Computed properties of BaSrMgP2 (Cmc21)

This crystal was derived from BaSrZnP2 (Cmc21; itself a constructed crystal) by replacing Zn by Mg.

Method
Our DFT code relaxed the cell in HSE06, with our DFT code's soft PAW datasets, plane waves to 420 eV, Gaussian smearing of 0.02 eV, and energies, forces and stresses corrected to twice the k-points along each axis by r2SCAN's change. That geometry also served for GLLB-SC (GPAW). A copy was also relaxed with r2SCAN (our DFT code).

Computing times, on virtual CPUs of a shared AMD EPYC server
Method | k-points | One run
HSE06 (our DFT code) | 5×3×5 | 84 s on 2 CPUs
r2SCAN (our DFT code) | 7×4×7 | 2.1 min on 1 CPU
GLLB-SC (GPAW) | 7×4×7 | not given
mBEEF (VASP) | 7×4×7 | not given
PBE0 (our DFT code) | 4×2×4 | 66 s on 2 CPUs
One run is the wall time to compute the 10-atom cell from scratch, at fixed geometry with those k-points, plus any analysis of its bands, orbitals and charges, which differs between methods. Semilocal runs correct the energies, forces and stresses of HSE06 (our DFT code) and PBE0 (our DFT code) for a coarse k-mesh, and a single run's time leaves them out.

The formation energy's elemental references include orthorhombic P.

Structure
{"space_group": "Cmc21 (No. 36)", "abc_angstrom": [4.417, 17.09, 7.546], "angles": [90, 90, 90], "sites": [["P", "4a", 0, 0.1631, 0.4038], ["P", "4a", 0, 0.4447, 0.47], ["Mg", "4a", 0, 0.5912, 0.3232], ["Sr", "4a", 0, 0.0343, 0.6714], ["Ba", "4a", 0, 0.2034, 0.9962]]}

Properties
Band gap (eV): HSE06 gives 1.70, r2SCAN gives 1.37, GLLB-SC gives 2.43
Formation energy (eV/atom): HSE06 gives −1.170, r2SCAN gives −1.244
Volume per atom (Å³): HSE06 gives 28.48, r2SCAN gives 28.64
Harmonic-mean electron mass (m_e): r2SCAN gives 0.386
Harmonic-mean hole mass (m_e): r2SCAN gives 0.47

In HSE06 the gap is indirect. Local-orbital PBEsol in the program CP2K has no result, as it failed a test of convergence. The machine-learned potential SevenNet-0 has no result, as it relaxes the parent to another structure.

Stability
At 0 K, HSE06 finds no imaginary vibration at the zone centre.